Relaxed crystal structures

NbPd3 (I4/mmm), relaxed in LDA:
{"group": "I4/mmm", "cell": {"a": 3.847, "c": 7.905}, "sites": [["Nb", "2a", 0, 0, 0], ["Pd", "2b", 0, 0, 0.5], ["Pd", "4d", 0, 0.5, 0.25]]}

PdHg (P4/mmm), relaxed in LDA:
{"group": "P4/mmm", "cell": {"a": 2.982, "c": 3.698}, "sites": [["Pd", "1a", 0, 0, 0], ["Hg", "1d", 0.5, 0.5, 0.5]]}
